Relaxed structures from a DFT study of a vacancy of O in Al2O3 (R-3c)

They can include metastable forms and reference structures, such as a clean host or a free molecule. Learned potentials proposed many of the starting structures, and made any amorphous part.

A periodic cell (Al76O113, charge +2), relaxed in HSE06:
189
Lattice="4.7529 10.9763 -4.3267 7.1293 -9.6043 -4.3267 -11.8822 -1.372 -4.3267" pbc="T T T"
O -0.72 -1.483 -11.893
O -0.908 1.381 -11.898
O 1.669 0.139 -11.843
Al -0.015 -0.005 -11.057
Al 2.233 1.579 -10.735
Al -0.005 -2.759 -10.588
Al -2.367 1.383 -10.574
O 3.08 2.835 -9.751
O -1.654 -5.379 -9.739
O -3.831 -4.114 -9.742
O 0.922 -4.121 -9.723
O -1.642 -2.854 -9.736
O 3.081 -2.839 -9.716
O -4.014 -1.255 -9.724
O 0.755 -1.269 -9.727
O 5.382 -1.202 -9.722
O -1.433 0.003 -9.733
O 5.381 1.196 -9.747
O -4.019 1.264 -9.732
O 0.754 1.27 -9.742
O -1.646 2.861 -9.736
O -3.831 4.122 -9.728
O 0.919 4.119 -9.749
O -1.652 5.38 -9.731
Al -4.758 -5.479 -8.905
Al -0.016 -5.495 -8.895
Al -2.368 -1.372 -8.889
Al 7.158 -1.387 -8.89
Al -4.751 2.748 -8.89
Al 4.727 2.733 -8.901
Al -0.01 2.762 -8.884
Al -2.371 6.855 -8.9
Al 2.233 -1.581 -8.734
Al -4.788 -8.209 -8.447
Al 2.376 -4.202 -8.4
Al -2.375 -4.105 -8.423
Al -4.743 0.001 -8.401
Al -0.014 0.009 -8.411
Al 9.514 0 -8.41
Al -2.384 4.124 -8.409
Al 2.361 4.118 -8.408
Al -4.762 8.238 -8.408
Al 4.888 -0.016 -8.287
O -3.119 -8.264 -7.64
O -0.737 -6.756 -7.571
O -5.492 -6.736 -7.58
O -3.311 -5.461 -7.582
O 1.445 -5.523 -7.562
O -5.487 -4.216 -7.577
O -0.734 -4.242 -7.566
O 4.019 -4.231 -7.571
O -3.096 -2.627 -7.576
O 6.393 -2.616 -7.593
O -5.673 -1.37 -7.572
O -0.905 -1.377 -7.571
O 3.804 -1.355 -7.631
O 8.596 -1.378 -7.576
O -3.091 -0.107 -7.573
O 1.671 -0.14 -7.627
O 3.99 1.421 -7.638
O -5.479 1.48 -7.569
O -0.722 1.488 -7.578
O 8.794 1.484 -7.563
O 1.452 2.74 -7.578
O 6.191 2.712 -7.581
O -3.298 2.75 -7.568
O -5.484 4.002 -7.568
O -0.732 4.013 -7.573
O 4.017 3.977 -7.578
O 8.774 4 -7.57
O -7.853 5.598 -7.572
O -3.113 5.626 -7.563
O 1.639 5.601 -7.576
O -5.675 6.866 -7.564
O -0.94 6.89 -7.56
O -0.949 -9.626 -7.511
O 1.636 -2.717 -7.504
O 6.471 -0.11 -7.546
O -3.141 8.18 -7.504
Al -2.243 9.616 -6.855
Al -7.137 -6.859 -6.732
Al 2.377 -6.877 -6.719
Al -2.381 -6.779 -6.744
Al -0.032 -2.769 -6.698
Al 4.757 -2.758 -6.731
Al 9.509 -2.751 -6.738
Al -4.745 -2.74 -6.743
Al -7.128 1.374 -6.736
Al -2.373 1.378 -6.73
Al 2.369 1.366 -6.735
Al 7.162 1.392 -6.702
Al -4.767 5.484 -6.734
Al -0.011 5.496 -6.733
Al 4.751 5.481 -6.732
Al 2.403 -9.599 -6.254
Al -4.769 -5.482 -6.258
Al -7.124 -1.374 -6.255
Al -2.372 -1.366 -6.251
Al -9.512 2.748 -6.261
Al -4.754 2.742 -6.251
Al 2.379 6.857 -6.252
Al 0.009 -5.5 -6.241
Al 4.744 -5.493 -6.25
Al 2.372 -1.376 -6.173
Al 7.15 -1.371 -6.234
Al 0.002 2.747 -6.247
Al 4.762 2.751 -6.241
Al -2.401 6.864 -6.238
Al 7.128 6.863 -6.241
O 3.091 -8.135 -5.396
O 0.91 -6.885 -5.404
O 5.665 -6.865 -5.414
O -1.648 -5.608 -5.407
O 3.095 -5.61 -5.407
O 7.843 -5.593 -5.43
O -8.775 -3.992 -5.391
O -4.025 -4.007 -5.412
O 0.719 -4.017 -5.389
O 5.476 -4 -5.417
O -6.214 -2.739 -5.395
O -1.457 -2.745 -5.404
O 3.302 -2.745 -5.409
O -8.774 -1.481 -5.4
O -4.02 -1.486 -5.422
O 0.724 -1.485 -5.403
O 5.473 -1.475 -5.433
O -6.409 0.103 -5.385
O -1.647 0.114 -5.409
O 3.11 0.109 -5.417
O -8.58 1.369 -5.409
O -3.831 1.376 -5.408
O 0.927 1.358 -5.426
O 5.672 1.368 -5.42
O -6.403 2.627 -5.403
O -1.645 2.633 -5.411
O 3.109 2.62 -5.426
O -4.024 4.23 -5.406
O 0.724 4.231 -5.412
O 5.484 4.226 -5.411
O -1.465 5.502 -5.408
O 3.298 5.482 -5.415
O 5.48 6.749 -5.407
O 0.718 6.754 -5.42
O 3.101 8.345 -5.408
O 0.903 9.602 -5.408
Al 4.75 -8.237 -4.562
Al -2.372 -4.119 -4.565
Al 2.373 -4.13 -4.557
Al -9.513 0.002 -4.643
Al -4.732 0.003 -4.585
Al -0.005 0.001 -4.563
Al 4.761 0.003 -4.562
Al -2.367 4.112 -4.57
Al 2.377 4.113 -4.577
Al 4.753 8.229 -4.572
Al 2.365 -6.87 -4.077
Al -4.725 -2.764 -4.114
Al 0 -2.751 -4.067
Al 4.75 -2.745 -4.083
Al -7.126 1.379 -4.087
Al -2.372 1.375 -4.086
Al 2.378 1.37 -4.088
Al -0.001 5.485 -4.09
Al 4.751 5.486 -4.088
O -5.414 -1.264 -3.27
O 1.649 2.853 -3.254
O -0.928 4.118 -3.253
O 1.647 5.377 -3.254
O 1.646 -5.386 -3.24
O -0.924 -4.126 -3.243
O 3.826 -4.114 -3.243
O -3.097 -2.859 -3.249
O 1.65 -2.856 -3.237
O -0.723 -1.262 -3.24
O 4.025 -1.258 -3.246
O -3.288 0.005 -3.243
O 1.46 -0.001 -3.245
O -5.491 1.235 -3.224
O -0.724 1.26 -3.25
O 4.027 1.259 -3.245
O -3.11 2.852 -3.244
O 3.829 4.112 -3.249
Al -2.371 -1.376 -2.408
Al 2.377 -1.372 -2.402
Al -0.003 2.749 -2.423
Al -0.008 -0.002 -1.927
O 0.924 -1.358 -1.064
O -1.655 -0.115 -1.079
O 0.72 1.482 -1.087

A periodic cell (Al76O113, charge +1, net moment 1 μB), relaxed in HSE06:
189
Lattice="4.7529 10.9763 -4.3267 7.1293 -9.6043 -4.3267 -11.8822 -1.372 -4.3267" pbc="T T T"
O -0.725 -1.484 -11.897
O 1.658 0.118 -11.875
O -0.916 1.374 -11.898
Al -0.009 -0.004 -11.056
Al -0.004 -2.751 -10.582
Al -2.372 1.377 -10.575
Al 2.319 1.448 -10.644
O -1.651 -5.378 -9.737
O -3.832 -4.117 -9.738
O 0.921 -4.117 -9.731
O -1.647 -2.856 -9.736
O 3.094 -2.845 -9.728
O -4.021 -1.258 -9.73
O 0.734 -1.263 -9.732
O 5.427 -1.227 -9.728
O -1.448 0.001 -9.734
O 5.427 1.225 -9.742
O -4.023 1.262 -9.734
O 0.734 1.264 -9.738
O 3.094 2.844 -9.742
O -1.648 2.858 -9.735
O -3.832 4.119 -9.732
O 0.921 4.117 -9.74
O -1.649 5.379 -9.733
Al -4.754 -5.487 -8.897
Al -0.006 -5.49 -8.895
Al -2.373 -1.373 -8.891
Al 7.143 -1.38 -8.892
Al -4.752 2.746 -8.892
Al 4.738 2.741 -8.897
Al -0.005 2.753 -8.889
Al -2.374 6.858 -8.897
Al 2.319 -1.449 -8.826
Al -4.765 -8.226 -8.424
Al -2.376 -4.113 -8.417
Al 2.375 -4.147 -8.409
Al -4.749 0 -8.407
Al -0.009 0.006 -8.413
Al 9.509 0 -8.412
Al -2.381 4.12 -8.412
Al 2.368 4.118 -8.41
Al -4.758 8.233 -8.411
Al 4.828 -0.008 -8.346
O -3.106 -8.325 -7.59
O -0.731 -6.753 -7.571
O -5.484 -6.745 -7.574
O -3.302 -5.481 -7.575
O 1.451 -5.5 -7.569
O -5.482 -4.224 -7.574
O -0.729 -4.233 -7.57
O 4.022 -4.227 -7.572
O 1.648 -2.653 -7.554
O -3.101 -2.631 -7.574
O 6.397 -2.624 -7.583
O -5.674 -1.372 -7.572
O -0.915 -1.373 -7.572
O 3.824 -1.358 -7.596
O 8.589 -1.375 -7.574
O -3.099 -0.11 -7.572
O 1.658 -0.119 -7.595
O 6.435 -0.111 -7.559
O -5.48 1.482 -7.571
O -0.726 1.487 -7.574
O 4.009 1.453 -7.605
O 8.784 1.483 -7.568
O -3.298 2.748 -7.57
O 1.453 2.743 -7.574
O 6.199 2.727 -7.578
O -5.483 4.003 -7.571
O -0.731 4.009 -7.572
O 4.021 3.99 -7.574
O 8.775 4.002 -7.571
O -7.856 5.599 -7.573
O -3.109 5.614 -7.569
O 1.644 5.601 -7.573
O -5.675 6.862 -7.569
O -0.931 6.876 -7.565
O -0.929 -9.62 -7.547
O -3.121 8.151 -7.538
Al -2.302 9.611 -6.797
Al -7.133 -6.86 -6.731
Al 2.376 -6.865 -6.726
Al -2.379 -6.832 -6.735
Al -0.011 -2.752 -6.72
Al 4.756 -2.752 -6.729
Al -4.749 -2.743 -6.737
Al 9.508 -2.748 -6.733
Al -7.128 1.372 -6.734
Al -2.376 1.375 -6.73
Al 2.372 1.371 -6.733
Al 7.146 1.382 -6.715
Al -4.761 5.486 -6.733
Al -0.006 5.492 -6.732
Al 4.752 5.485 -6.732
Al 2.39 -9.6 -6.252
Al -4.759 -5.487 -6.253
Al -7.127 -1.373 -6.253
Al -2.374 -1.37 -6.25
Al -9.508 2.745 -6.254
Al -4.753 2.744 -6.251
Al 2.377 6.859 -6.252
Al 0.003 -5.492 -6.247
Al 4.75 -5.492 -6.249
Al 2.373 -1.372 -6.217
Al 7.14 -1.373 -6.241
Al -0.001 2.746 -6.248
Al 4.757 2.747 -6.246
Al -2.391 6.862 -6.246
Al 7.128 6.861 -6.246
O 3.097 -8.128 -5.402
O 0.915 -6.872 -5.408
O 5.671 -6.863 -5.41
O -1.648 -5.606 -5.408
O 3.1 -5.605 -5.408
O 7.854 -5.601 -5.413
O -8.776 -3.999 -5.4
O -4.025 -4.006 -5.41
O 0.727 -4.008 -5.405
O 5.479 -4.003 -5.412
O -6.211 -2.742 -5.402
O -1.454 -2.745 -5.408
O 3.299 -2.743 -5.411
O -8.776 -1.483 -5.404
O -4.022 -1.485 -5.415
O 0.727 -1.483 -5.407
O 5.478 -1.48 -5.419
O -6.404 0.108 -5.398
O -1.648 0.113 -5.408
O 3.107 0.11 -5.413
O -8.583 1.369 -5.406
O -3.832 1.375 -5.408
O 0.923 1.367 -5.416
O 5.672 1.37 -5.415
O -6.402 2.63 -5.406
O -1.648 2.634 -5.409
O 3.106 2.627 -5.417
O -4.025 4.232 -5.408
O 0.725 4.23 -5.41
O 5.482 4.227 -5.411
O -1.461 5.497 -5.408
O 3.297 5.485 -5.412
O 5.48 6.748 -5.408
O 0.721 6.753 -5.414
O 3.101 8.344 -5.409
O 0.91 9.603 -5.408
Al 4.752 -8.234 -4.564
Al -2.373 -4.118 -4.568
Al 2.376 -4.122 -4.564
Al -9.51 -0.001 -4.6
Al -4.742 0.002 -4.577
Al -0.002 0.001 -4.565
Al 4.756 0.001 -4.564
Al -2.374 4.116 -4.568
Al 2.376 4.114 -4.571
Al 4.752 8.23 -4.57
Al 2.371 -6.865 -4.083
Al -4.737 -2.755 -4.102
Al 0 -2.747 -4.08
Al 4.752 -2.745 -4.084
Al -7.127 1.377 -4.089
Al -2.374 1.374 -4.086
Al 2.377 1.371 -4.087
Al -0.001 5.486 -4.088
Al 4.751 5.487 -4.088
O -5.448 -1.263 -3.257
O 1.647 -5.381 -3.244
O -0.922 -4.121 -3.246
O 3.83 -4.115 -3.245
O -3.1 -2.857 -3.248
O 1.65 -2.856 -3.242
O -0.726 -1.262 -3.243
O 4.025 -1.26 -3.246
O -3.294 0.002 -3.244
O 1.457 0 -3.245
O -5.486 1.248 -3.234
O -0.726 1.26 -3.246
O 4.026 1.26 -3.245
O -3.107 2.855 -3.244
O 1.649 2.854 -3.248
O -0.924 4.118 -3.247
O 3.83 4.114 -3.247
O 1.647 5.376 -3.249
Al -2.374 -1.374 -2.406
Al 2.376 -1.372 -2.403
Al -0.002 2.745 -2.41
Al -0.004 -0.002 -1.925
O 0.922 -1.367 -1.074
O -1.653 -0.114 -1.081
O 0.725 1.481 -1.082

A periodic cell (Al76O113), relaxed in HSE06:
189
Lattice="4.7529 10.9763 -4.3267 7.1293 -9.6043 -4.3267 -11.8822 -1.372 -4.3267" pbc="T T T"
O -0.727 -1.485 -11.899
O 1.648 0.109 -11.899
O -0.922 1.371 -11.898
Al 0 -0.001 -11.059
Al 0.004 -2.748 -10.578
Al -2.379 1.372 -10.575
Al 2.378 1.371 -10.577
O -1.649 -5.377 -9.735
O -3.832 -4.116 -9.735
O 0.921 -4.121 -9.734
O -1.647 -2.857 -9.736
O 3.104 -2.863 -9.733
O -4.024 -1.261 -9.734
O 0.728 -1.262 -9.735
O 5.48 -1.261 -9.735
O -1.456 0 -9.734
O 3.298 -0.002 -9.736
O -4.026 1.261 -9.732
O 0.728 1.259 -9.736
O 5.479 1.262 -9.736
O -1.647 2.855 -9.734
O 3.103 2.856 -9.735
O -3.83 4.113 -9.731
O 0.92 4.118 -9.735
O -1.647 5.376 -9.734
Al -4.753 -5.488 -8.893
Al 0.001 -5.491 -8.894
Al -2.374 -1.375 -8.897
Al 2.379 -1.375 -8.895
Al 7.129 -1.37 -8.896
Al -4.757 2.745 -8.877
Al 0.003 2.744 -8.896
Al 4.753 2.744 -8.894
Al -2.373 6.861 -8.892
Al -4.754 -8.233 -8.411
Al -2.376 -4.117 -8.414
Al 2.374 -4.117 -8.413
Al -4.753 -0.002 -8.414
Al 0.004 -0.002 -8.416
Al 4.753 0 -8.416
Al 9.506 0 -8.414
Al -2.375 4.116 -8.413
Al 2.378 4.119 -8.413
Al -4.753 8.227 -8.411
O -0.923 -9.604 -7.572
O -3.106 -8.345 -7.57
O -5.481 -6.749 -7.571
O -0.729 -6.749 -7.57
O -3.298 -5.488 -7.572
O 1.454 -5.487 -7.569
O -5.481 -4.228 -7.572
O -0.729 -4.227 -7.571
O 4.024 -4.23 -7.57
O -3.104 -2.63 -7.574
O 1.647 -2.633 -7.571
O 6.401 -2.633 -7.572
O -5.675 -1.374 -7.574
O -0.923 -1.369 -7.57
O 3.832 -1.373 -7.572
O 8.585 -1.372 -7.573
O -3.107 -0.107 -7.565
O 1.65 -0.112 -7.572
O 6.402 -0.112 -7.573
O -5.48 1.472 -7.569
O -0.721 1.483 -7.572
O 4.025 1.483 -7.572
O 8.778 1.483 -7.572
O -3.29 2.732 -7.568
O 1.457 2.745 -7.572
O 6.208 2.744 -7.572
O -5.479 3.99 -7.571
O -0.728 4.003 -7.569
O 4.025 4.005 -7.571
O 8.778 4.004 -7.572
O -7.857 5.597 -7.572
O -3.103 5.595 -7.569
O 1.647 5.602 -7.572
O -5.672 6.853 -7.57
O -0.921 6.865 -7.573
O -3.104 8.119 -7.571
Al -7.129 -6.861 -6.729
Al -2.377 -6.86 -6.73
Al 2.375 -6.858 -6.729
Al -4.754 -2.743 -6.73
Al -0.002 -2.744 -6.73
Al 4.753 -2.744 -6.73
Al 9.506 -2.745 -6.731
Al -7.13 1.373 -6.729
Al -2.361 1.371 -6.74
Al 2.378 1.371 -6.731
Al 7.129 1.373 -6.731
Al -4.756 5.463 -6.731
Al -0.002 5.493 -6.732
Al 4.753 5.488 -6.728
Al -2.372 9.605 -6.735
Al 2.371 -9.606 -6.266
Al -2.381 -1.373 -6.252
Al 2.376 -1.373 -6.251
Al 7.129 -1.372 -6.251
Al 0.004 2.746 -6.252
Al -2.38 6.859 -6.25
Al 2.377 6.86 -6.25
Al -4.753 -5.485 -6.249
Al -0.002 -5.488 -6.249
Al 4.754 -5.486 -6.247
Al -7.128 -1.37 -6.249
Al -9.506 2.744 -6.249
Al -4.715 2.669 -6.197
Al 4.753 2.744 -6.249
Al 7.131 6.857 -6.247
O 3.102 -8.122 -5.411
O 0.92 -6.859 -5.407
O 5.673 -6.861 -5.41
O -1.651 -5.598 -5.407
O 3.105 -5.6 -5.409
O 7.856 -5.6 -5.408
O -8.776 -4.006 -5.407
O -4.026 -3.997 -5.41
O 0.726 -4.003 -5.407
O 5.481 -4.005 -5.408
O -6.208 -2.741 -5.409
O -1.457 -2.741 -5.409
O 3.297 -2.745 -5.408
O -8.778 -1.485 -5.408
O -4.025 -1.471 -5.413
O 0.726 -1.482 -5.409
O 5.48 -1.484 -5.409
O -6.405 0.116 -5.411
O -1.663 0.121 -5.41
O 3.103 0.111 -5.409
O -8.589 1.371 -5.408
O 0.918 1.372 -5.409
O 5.673 1.37 -5.41
O -6.405 2.627 -5.405
O -1.663 2.624 -5.407
O 3.103 2.632 -5.409
O -4.025 4.215 -5.404
O 0.726 4.227 -5.408
O 5.48 4.225 -5.407
O -1.457 5.486 -5.409
O 3.297 5.488 -5.408
O 0.727 6.749 -5.409
O 5.481 6.747 -5.408
O 3.105 8.344 -5.409
O 0.922 9.607 -5.412
Al 4.75 -8.233 -4.568
Al -2.381 -4.112 -4.567
Al 2.376 -4.117 -4.565
Al -9.506 -0.002 -4.566
Al 0.004 0 -4.564
Al 4.752 -0.001 -4.567
Al -4.716 0.074 -4.618
Al -2.381 4.117 -4.565
Al 2.377 4.117 -4.567
Al 4.753 8.229 -4.566
Al 2.375 -6.862 -4.086
Al -4.757 -2.721 -4.085
Al 0 -2.745 -4.086
Al 4.752 -2.744 -4.086
Al -7.131 1.37 -4.087
Al -2.362 1.373 -4.078
Al 2.377 1.372 -4.086
Al -0.001 5.488 -4.087
Al 4.758 5.484 -4.082
O -3.108 2.85 -3.252
O 1.649 -5.377 -3.244
O -0.922 -4.115 -3.244
O 3.832 -4.117 -3.244
O -3.105 -2.851 -3.247
O 1.648 -2.856 -3.245
O -0.728 -1.258 -3.248
O 4.025 -1.261 -3.245
O -5.48 -1.247 -3.246
O -3.291 0.011 -3.249
O 1.456 -0.001 -3.244
O -5.481 1.271 -3.247
O -0.722 1.261 -3.245
O 4.024 1.26 -3.246
O 1.648 2.855 -3.245
O -0.923 4.113 -3.247
O 3.83 4.115 -3.244
O 1.647 5.376 -3.245
Al -2.376 -1.372 -2.403
Al 2.378 -1.374 -2.402
Al 0.002 2.745 -2.401
Al 0.003 -0.002 -1.92
O 0.921 -1.375 -1.081
O -1.648 -0.111 -1.083
O 0.727 1.483 -1.081

A periodic cell (Al76O113, charge +2), relaxed in DD-r2SCAN (32.2% exact exchange):
189
Lattice="4.7188 10.8976 -4.2966 7.0782 -9.5354 -4.2966 -11.797 -1.3622 -4.2966" pbc="T T T"
O -0.715 -1.472 -11.809
O 1.657 0.137 -11.76
O -0.9 1.371 -11.814
Al -0.015 -0.005 -10.979
Al 2.218 1.566 -10.658
Al -0.005 -2.739 -10.514
Al -2.35 1.373 -10.5
O -1.642 -5.341 -9.67
O -3.804 -4.084 -9.673
O 0.914 -4.091 -9.654
O -1.63 -2.833 -9.667
O 0.751 -1.26 -9.659
O -3.985 -1.247 -9.655
O 5.345 -1.194 -9.653
O -1.424 0.003 -9.665
O 5.343 1.188 -9.678
O -3.99 1.256 -9.664
O 0.749 1.262 -9.672
O -1.633 2.839 -9.667
O 3.058 2.814 -9.682
O -3.804 4.092 -9.66
O 0.912 4.09 -9.68
O -1.639 5.342 -9.662
O 3.06 -2.819 -9.648
Al -0.016 -5.456 -8.831
Al -4.723 -5.44 -8.841
Al -2.351 -1.363 -8.826
Al 7.107 -1.377 -8.827
Al -4.716 2.728 -8.827
Al -0.01 2.743 -8.82
Al 4.693 2.715 -8.838
Al -2.354 6.806 -8.835
Al 2.218 -1.568 -8.673
Al -4.753 -8.15 -8.387
Al -2.358 -4.075 -8.364
Al -0.014 0.009 -8.352
Al 9.446 0 -8.352
Al -2.367 4.094 -8.351
Al 2.358 -4.171 -8.341
Al -4.709 0.001 -8.343
Al 2.345 4.089 -8.349
Al -4.728 8.178 -8.349
Al 4.854 -0.015 -8.229
O -3.097 -8.205 -7.585
O 3.778 -1.344 -7.578
O 1.659 -0.138 -7.572
O 3.962 1.411 -7.582
O -0.942 -9.557 -7.458
O -5.452 -6.688 -7.526
O -0.732 -6.708 -7.517
O 1.435 -5.483 -7.509
O -3.286 -5.422 -7.528
O -5.448 -4.185 -7.523
O -0.729 -4.211 -7.512
O 3.99 -4.2 -7.518
O 1.624 -2.696 -7.452
O -3.074 -2.609 -7.522
O 6.347 -2.598 -7.539
O -5.631 -1.36 -7.519
O -0.897 -1.367 -7.517
O 8.536 -1.369 -7.522
O -3.069 -0.105 -7.519
O 6.425 -0.109 -7.493
O -5.44 1.468 -7.515
O -0.717 1.477 -7.524
O 8.731 1.473 -7.51
O -3.274 2.731 -7.515
O 1.443 2.72 -7.524
O 6.148 2.692 -7.528
O 3.988 3.949 -7.524
O -5.445 3.974 -7.515
O -0.727 3.985 -7.519
O 8.711 3.972 -7.516
O -7.797 5.557 -7.519
O -3.091 5.585 -7.509
O 1.627 5.56 -7.522
O -5.633 6.816 -7.511
O -0.933 6.84 -7.505
O -3.118 8.121 -7.453
Al -2.226 9.546 -6.805
Al -7.086 -6.81 -6.683
Al 2.36 -6.827 -6.67
Al -2.364 -6.731 -6.695
Al -4.711 -2.721 -6.694
Al 4.723 -2.738 -6.682
Al 9.441 -2.731 -6.689
Al -7.077 1.364 -6.687
Al -2.356 1.368 -6.681
Al 2.352 1.357 -6.686
Al 7.111 1.381 -6.653
Al -4.732 5.444 -6.685
Al 4.717 5.442 -6.683
Al -0.011 5.457 -6.684
Al -0.032 -2.749 -6.65
Al 2.386 -9.53 -6.21
Al 0.009 -5.46 -6.198
Al 4.711 -5.454 -6.206
Al -4.735 -5.442 -6.214
Al -7.073 -1.364 -6.212
Al -2.355 -1.357 -6.207
Al 7.099 -1.362 -6.19
Al -9.443 2.728 -6.217
Al -4.72 2.722 -6.207
Al 0.002 2.727 -6.203
Al 4.728 2.731 -6.197
Al -2.383 6.814 -6.194
Al 2.362 6.807 -6.209
Al 7.077 6.813 -6.197
Al 2.355 -1.366 -6.131
O 3.07 -8.077 -5.357
O 0.903 -6.835 -5.366
O 5.624 -6.815 -5.375
O -1.636 -5.567 -5.369
O 3.074 -5.569 -5.368
O 7.788 -5.552 -5.391
O -8.712 -3.965 -5.353
O -3.996 -3.979 -5.373
O 0.715 -3.989 -5.351
O 5.437 -3.972 -5.379
O -6.169 -2.719 -5.356
O -1.447 -2.726 -5.366
O 3.278 -2.725 -5.371
O -8.711 -1.47 -5.361
O -3.99 -1.474 -5.383
O 0.719 -1.473 -5.364
O 5.435 -1.463 -5.395
O -1.634 0.112 -5.371
O 3.088 0.107 -5.378
O 0.919 1.348 -5.387
O -8.519 1.359 -5.369
O -3.804 1.366 -5.369
O 5.631 1.358 -5.382
O -6.356 2.608 -5.364
O -1.633 2.615 -5.372
O 3.087 2.602 -5.386
O -3.995 4.199 -5.368
O 0.719 4.2 -5.373
O 5.445 4.195 -5.372
O 3.273 5.443 -5.376
O -1.455 5.462 -5.369
O 0.713 6.706 -5.381
O 5.441 6.701 -5.368
O 3.079 8.284 -5.369
O 0.896 9.533 -5.369
O -6.362 0.101 -5.347
Al -9.445 0.002 -4.608
Al -4.698 0.002 -4.551
Al 4.716 -8.178 -4.529
Al -2.355 -4.09 -4.531
Al 2.357 -4.1 -4.524
Al -0.005 0.001 -4.53
Al 4.727 0.003 -4.528
Al -2.35 4.083 -4.536
Al 2.36 4.083 -4.543
Al 4.719 8.17 -4.539
Al -4.69 -2.744 -4.085
Al 4.716 -2.725 -4.054
Al -7.075 1.369 -4.058
Al -2.354 1.365 -4.058
Al 2.361 1.361 -4.059
Al 0 5.445 -4.061
Al 4.717 5.446 -4.06
Al 2.349 -6.821 -4.049
Al 0 -2.732 -4.039
O 1.634 -5.348 -3.217
O -0.916 -4.096 -3.22
O 3.8 -4.085 -3.22
O -3.075 -2.838 -3.225
O 1.638 -2.835 -3.213
O -5.375 -1.256 -3.245
O -0.718 -1.254 -3.216
O 3.996 -1.25 -3.222
O -3.263 0.005 -3.219
O 1.45 -0.001 -3.222
O -5.452 1.227 -3.201
O -0.719 1.252 -3.226
O 3.998 1.251 -3.221
O -3.088 2.831 -3.22
O 1.637 2.831 -3.23
O -0.921 4.089 -3.229
O 3.803 4.083 -3.225
O 1.635 5.339 -3.23
Al -2.354 -1.366 -2.389
Al 2.36 -1.363 -2.384
Al -0.003 2.729 -2.404
Al -0.008 -0.002 -1.913
O 0.917 -1.348 -1.056
O -1.642 -0.113 -1.07
O 0.716 1.47 -1.078
